Relaxed structures from a DFT study of N on O's site in amorphous In-Ga oxide (In:Ga = 2:1)

They can include metastable forms and reference structures, such as a clean host or a free molecule. Learned potentials proposed many of the starting structures, and made any amorphous part.

A periodic cell (Ga24In48NO107, charge -1), relaxed in HSE06:
180
Lattice="13.2072 0 0 0 13.2072 0 0 0 13.2072" pbc="T T T"
O 4.344 11.982 0.031
O 12.895 0.794 0.112
Ga 12.611 7.655 0.065
O 4.786 7.709 0.217
Ga 1.491 0.346 0.304
O 0.698 8.968 0.346
O 12.968 3.811 0.4
In 5.418 5.718 0.428
O 9.752 11.387 0.367
In 1.669 5.12 0.531
O 3.818 4.245 0.701
Ga 11.412 4.744 0.817
O 6.55 9.837 0.947
In 11.25 12.78 0.925
O 10.034 1.214 1.151
In 7.84 11.448 1.165
In 7.118 2.796 1.388
O 12.082 6.391 1.429
Ga 3.52 11.296 1.45
O 2.275 6.912 1.485
O 1.768 12.006 1.455
O 6.859 4.814 1.579
In 0.16 10.553 1.649
O 5.304 1.756 1.732
O 8.788 7.382 1.787
O 3.51 9.5 1.836
O 1.775 1.423 1.95
In 13.157 2.681 2.323
In 3.44 2.984 2.333
In 5.495 8.823 2.289
O 1.502 4.125 2.416
O 11.22 3.844 2.456
O 12.012 11.741 2.552
O 7.187 12.716 2.69
O 8.826 10.48 2.836
Ga 9.332 8.787 2.866
In 7.682 6.102 3.019
O 5.687 6.913 2.97
In 10.035 1.917 3.14
Ga 11.628 6.714 3.137
O 3.962 12.197 3.064
Ga 2.366 0.132 3.201
O 12.001 1.249 3.169
O 8.104 2.632 3.167
In 2.383 8.264 3.2
O 0.646 9.319 3.207
O 11.11 8.475 3.258
In 5.603 0.574 3.477
O 3.561 1.449 3.904
O 3.722 4.256 4.03
O 6.125 9.835 4.027
O 10.191 5.911 4.129
In 1.581 5.19 4.229
O 12.895 6.183 4.326
In 8.169 11.799 4.306
O 8.445 7.982 4.385
O 1.114 12.827 4.426
In 12.086 12.763 4.399
O 9.729 0.017 4.455
O 2.896 6.807 4.578
O 0.086 3.451 4.725
In 12.491 9.245 4.727
O 3.259 9.573 4.705
O 7.099 5.187 4.802
In 4.922 6.114 4.799
In 11.421 4.356 4.929
O 5.958 2.067 4.996
In 4.697 11.09 4.959
O 9.965 2.872 5.201
In 7.795 3.179 5.209
O 6.342 12.616 5.234
Ga 9.805 7.21 5.412
Ga 7.033 8.905 5.371
O 11.605 10.943 5.372
In 4.031 2.849 5.58
O 8.248 10.306 5.927
O 0.776 8.38 5.961
O 11.203 8.165 6.084
In 1.897 0.163 6.228
N 6.147 7.46 6.232
Ga 2.455 9.056 6.235
O 3.786 12.625 6.173
O 11.979 0.517 6.287
In 9.903 0.767 6.419
O 2.178 2.209 6.408
Ga 0.758 3.334 6.441
O 1.372 5.104 6.437
Ga 6.184 0.826 6.538
O 4.447 4.829 6.524
O 7.945 1.476 6.811
Ga 7.246 5.95 6.763
O 5.467 10.328 6.846
O 11.723 5.24 6.935
O 9.008 6.505 6.883
In 12.916 6.973 7.012
In 10.461 10.359 6.992
O 7.516 4.046 7.159
O 2.145 10.58 7.244
O 4.944 2.075 7.412
In 2.885 5.995 7.493
O 3.463 8.034 7.489
O 9.415 12.114 7.634
In 7.385 11.273 7.713
O 12.882 2.929 7.852
In 4.048 11.518 7.944
O 0.956 12.967 7.999
O 12.328 10.209 8.121
O 6.01 12.846 8.053
In 5.558 8.451 8.154
In 12.436 0.955 8.299
In 5.441 4.121 8.287
Ga 0.661 11.164 8.259
O 10.294 1.578 8.385
Ga 11.861 4.304 8.546
O 10.003 8.994 8.534
In 8.477 2.742 8.605
O 6.541 5.952 8.555
O 1.311 7.081 8.566
In 9.926 6.789 8.673
O 7.276 9.464 8.71
O 11.92 7.245 8.944
O 3.8 5.249 9.152
O 10.153 4.555 9.268
In 5.047 1.121 9.363
In 2.476 8.793 9.367
O 4.193 9.962 9.354
O 6.439 2.759 9.528
Ga 11.728 9.154 9.555
O 3.443 12.735 9.594
O 11.924 12.761 9.726
O 1.359 10.463 9.777
In 9.827 13.113 9.823
O 12.851 4.756 10.032
O 8.283 11.754 10.116
In 8.717 9.55 10.165
O 3.617 2.401 10.276
O 5.464 7.624 10.343
In 0.378 6.679 10.405
O 8.561 1.607 10.47
O 0.248 1.656 10.515
In 7.09 6.178 10.535
O 8.979 7.126 10.455
In 2.223 0.891 10.638
Ga 4.091 6.368 10.573
O 10.677 10.201 10.737
O 8.056 4.356 10.894
O 12.942 8.644 10.924
O 2.606 7.379 11.02
O 5.558 13.181 11.009
In 4.134 11.263 11.145
Ga 9.875 4.427 11.181
Ga 7.211 2.707 11.318
O 6.067 10.525 11.342
Ga 12.539 0.209 11.435
Ga 7.027 12.113 11.382
In 0 3.417 11.574
O 4.869 5.104 11.643
In 0.708 10.41 11.736
O 1.077 12.574 11.701
O 10.669 0.252 11.849
O 10.939 3.06 11.787
Ga 3.844 3.441 11.898
O 2.024 4.027 11.965
O 2.754 10.04 12.116
O 8.469 9.202 12.192
O 5.609 2.608 12.324
In 6.335 8.763 12.346
O 0.321 6.304 12.443
Ga 9.833 1.738 12.578
O 7.128 6.74 12.572
Ga 10.64 10.177 12.563
O 2.945 1.169 12.658
O 10.255 5.456 12.718
O 8.237 2.6 12.916
In 9.169 7.3 12.867
In 5.148 0.661 13.03
O 12.324 11.075 12.983
O 7.188 12.898 13.017
In 2.767 8.256 13.153
O 10.96 8.438 13.156
